Relaxed structures: Pnnm FeSe2(101) on I-4 Cu2ZnGeTe4(001)

2 cells of FeSe2(101) on 2 of Cu2ZnGeTe4(001), with [11-1] along [110]; the film is strained by +4.3% and +0.6% in the plane and −0.7% along its normal. The learned potential PET-MAD placed the film on the substrate, for up to three pairs of terminations. DFT then relaxed up to 6 Å on each side of the interface, with the rest of the substrate held and the rest of the film rigid, and the same atoms of each slab alone.

The interface (16 Cu, 32 Fe, 8 Ge, 64 Se, 32 Te and 8 Zn atoms), relaxed in r2SCAN+rVV10:
160
Lattice="5.9938 5.9938 0 -5.9938 5.9938 0 0 0 57.6" pbc="T T F"
Ge 1.368 9.97 6.702
Te 1.425 7.291 6.813
Te 1.09 2.091 7.027
Te -1.075 3.926 7.038
Te -1.348 10.322 7.012
Cu 3.636 6.529 7.824
Cu 2.914 8.94 8.446
Zn 0.06 0.183 8.515
Cu 2.967 3.017 8.522
Zn -0.08 5.886 8.533
Te -1.522 7.536 9.982
Te 1.458 10.464 9.99
Te -1.576 1.617 10.111
Te 1.525 4.445 10.077
Cu 0 2.997 11.553
Ge -2.997 5.994 11.553
Ge 2.997 5.994 11.553
Cu 0 8.991 11.553
Te 1.432 1.493 13.061
Te -1.432 4.501 13.061
Te 1.432 7.486 13.061
Te -1.432 10.495 13.061
Cu 0 0 14.536
Zn -2.997 2.997 14.536
Zn 2.997 2.997 14.536
Cu 0 5.994 14.536
Te -4.501 4.562 16.011
Te 1.493 4.562 16.011
Te -1.493 7.426 16.011
Te 4.501 7.426 16.011
Ge 0 2.997 17.518
Cu -2.997 5.994 17.518
Cu 2.997 5.994 17.518
Ge 0 8.991 17.518
Te -1.565 4.489 19.026
Te 4.429 4.489 19.026
Te -4.429 7.498 19.026
Te 1.565 7.498 19.026
Zn 0 0 20.501
Cu -2.997 2.997 20.501
Cu 2.997 2.997 20.501
Zn 0 5.994 20.501
Te -1.504 1.565 21.976
Te 1.504 4.429 21.976
Te -1.504 7.559 21.976
Te 1.504 10.423 21.976
Cu 0 2.997 23.483
Ge -2.997 5.994 23.483
Ge 2.997 5.994 23.483
Cu 0 8.991 23.483
Te 1.425 1.528 24.961
Te -1.416 4.441 25.05
Te 1.429 7.553 25.014
Te -1.499 10.393 24.968
Cu 5.872 5.95 26.361
Cu 0.058 5.959 26.478
Zn 3.023 3.067 26.73
Zn 3.014 8.935 26.688
Cu -1.863 4.964 27.828
Ge 1.079 1.729 27.95
Te -1.323 7.502 28.035
Te -4.423 4.995 28.092
Te 1.781 5.044 28.082
Te 4.194 7.011 28.089
Se -1.045 3.894 29.931
Se 1.931 8.421 30.061
Se -1.035 9.895 30.071
Se 2.013 2.418 30.219
Fe 1.186 4.594 30.593
Fe 4.135 7.686 30.607
Fe -1.822 7.711 30.672
Fe 1.153 10.582 30.665
Se 0.314 0.832 31.227
Se -2.634 5.429 31.2
Se 3.351 5.424 31.241
Se 0.36 6.861 31.2
Se -1.878 2.435 32.851
Se 1.093 3.875 32.869
Se -1.874 8.415 32.888
Se 1.121 9.859 32.875
Fe 0.279 1.64 33.468
Fe -2.694 4.64 33.456
Fe 3.281 4.652 33.478
Fe 0.295 7.633 33.471
Se -0.523 5.426 34.059
Se -3.519 6.856 34.058
Se 2.473 6.861 34.061
Se -0.526 11.413 34.067
Se 0.26 2.424 35.704
Se -2.732 3.86 35.706
Se 3.262 3.86 35.706
Se 0.26 8.418 35.704
Fe -0.553 4.639 36.305
Fe -3.551 7.637 36.301
Fe 2.443 7.637 36.301
Fe -0.553 10.632 36.305
Se -4.365 5.414 36.901
Se 1.629 5.414 36.901
Se -1.371 6.852 36.901
Se 4.623 6.852 36.901
Se 2.413 2.424 38.544
Se -0.579 3.86 38.545
Se 2.413 8.418 38.544
Se -0.579 9.854 38.545
Fe -1.398 1.643 39.14
Fe -4.394 4.639 39.145
Fe 1.6 4.639 39.145
Fe -1.398 7.637 39.14
Se 0.782 0.859 39.74
Se -2.212 5.414 39.74
Se 3.782 5.414 39.74
Se 0.783 6.852 39.74
Se -1.428 2.424 41.383
Se 1.574 3.86 41.384
Se -1.428 8.418 41.383
Se 1.574 9.854 41.384
Fe 0.755 1.643 41.98
Fe -2.241 4.639 41.984
Fe 3.753 4.639 41.984
Fe 0.755 7.637 41.98
Se -0.059 5.414 42.58
Se -3.058 6.852 42.579
Se 2.936 6.852 42.579
Se -0.059 11.408 42.58
Se 0.725 2.424 44.222
Se -2.267 3.86 44.224
Se 3.727 3.86 44.224
Se 0.725 8.418 44.222
Fe -0.088 4.639 44.823
Fe -3.086 7.637 44.819
Fe 2.908 7.637 44.819
Fe -0.088 10.632 44.823
Se -3.9 5.414 45.419
Se 2.094 5.414 45.419
Se -0.905 6.852 45.419
Se 5.088 6.852 45.419
Se -0.101 3.844 47.058
Se -3.098 8.426 47.058
Se 2.895 8.426 47.058
Se -0.1 9.837 47.058
Fe -0.917 1.639 47.659
Fe -3.914 4.634 47.662
Fe 2.079 4.634 47.662
Fe -0.917 7.633 47.659
Se -1.752 5.429 48.197
Se 4.242 5.429 48.197
Se -4.75 6.838 48.196
Se 1.244 6.838 48.196
Se -1.048 2.429 49.973
Se 1.95 3.841 49.972
Se -1.048 8.422 49.973
Se 1.95 9.835 49.972
Fe 1.173 1.53 50.319
Fe -1.826 4.744 50.321
Fe 4.168 4.744 50.321
Fe 1.173 7.523 50.319
Se 0.305 5.441 51.014
Se -2.693 6.822 51.014
Se 3.3 6.822 51.014
Se 0.305 11.435 51.014

The strained slab of Pnnm FeSe2(101) alone (32 Fe and 64 Se atoms), relaxed in r2SCAN+rVV10:
96
Lattice="5.9938 5.9938 0 -5.9938 5.9938 0 0 0 34.56" pbc="T T F"
Se 2.005 2.317 6.839
Se -0.992 3.659 6.839
Se 2.005 8.311 6.838
Se -0.992 9.652 6.839
Fe 1.098 4.383 7.52
Fe -1.899 7.587 7.52
Fe 4.095 7.587 7.52
Fe 1.098 10.376 7.52
Se 0.316 0.692 7.858
Se -2.681 5.283 7.858
Se 3.313 5.283 7.858
Se 0.316 6.686 7.858
Se -1.958 2.286 9.635
Se 1.04 3.69 9.635
Se -1.958 8.28 9.635
Se 1.04 9.684 9.635
Fe 0.18 1.492 10.187
Fe -2.815 4.484 10.188
Fe 3.178 4.484 10.188
Fe 0.18 7.486 10.187
Se -0.631 5.276 10.777
Se -3.628 6.694 10.777
Se 2.365 6.694 10.777
Se -0.63 11.27 10.777
Se 0.159 2.27 12.421
Se -2.833 3.707 12.423
Se 3.161 3.707 12.423
Se 0.159 8.264 12.421
Fe -0.654 4.485 13.023
Fe -3.652 7.483 13.018
Fe 2.342 7.483 13.018
Fe -0.654 10.479 13.023
Se -4.466 5.26 13.618
Se 1.528 5.26 13.618
Se -1.472 6.699 13.618
Se 4.522 6.699 13.618
Se -0.68 3.707 15.262
Se -3.682 8.264 15.261
Se 2.312 8.264 15.261
Se -0.68 9.7 15.262
Fe 1.499 4.485 15.862
Fe -1.499 7.483 15.858
Fe 4.495 7.483 15.858
Fe 1.499 10.479 15.862
Se 0.681 0.705 16.457
Se -2.313 5.26 16.458
Se 3.681 5.26 16.458
Se 0.681 6.699 16.457
Se -1.529 2.27 18.1
Se 1.473 3.707 18.101
Se -1.529 8.264 18.1
Se 1.473 9.7 18.101
Fe 0.654 1.489 18.697
Fe -2.342 4.485 18.701
Fe 3.652 4.485 18.701
Fe 0.654 7.483 18.697
Se -0.16 5.26 19.297
Se -3.159 6.699 19.297
Se 2.834 6.699 19.297
Se -0.16 11.254 19.297
Se 0.624 2.27 20.939
Se -2.368 3.707 20.941
Se 3.626 3.707 20.941
Se 0.624 8.264 20.939
Fe -0.189 4.485 21.541
Fe -3.187 7.483 21.536
Fe 2.807 7.483 21.536
Fe -0.189 10.479 21.541
Se -4.001 5.26 22.136
Se 1.993 5.26 22.136
Se -1.006 6.699 22.136
Se 4.987 6.699 22.136
Se -0.202 3.69 23.776
Se -3.199 8.272 23.775
Se 2.794 8.272 23.775
Se -0.201 9.684 23.776
Fe -1.018 1.486 24.376
Fe -4.015 4.48 24.379
Fe 1.978 4.48 24.379
Fe -1.018 7.479 24.376
Se -1.853 5.275 24.914
Se 4.141 5.275 24.914
Se -4.851 6.685 24.913
Se 1.143 6.685 24.913
Se -1.149 2.275 26.69
Se 1.849 3.688 26.689
Se -1.149 8.269 26.69
Se 1.849 9.681 26.689
Fe 1.072 1.376 27.037
Fe -1.926 4.59 27.038
Fe 4.067 4.59 27.038
Fe 1.072 7.37 27.037
Se 0.204 5.288 27.731
Se -2.795 6.668 27.731
Se 3.199 6.668 27.731
Se 0.204 11.281 27.731
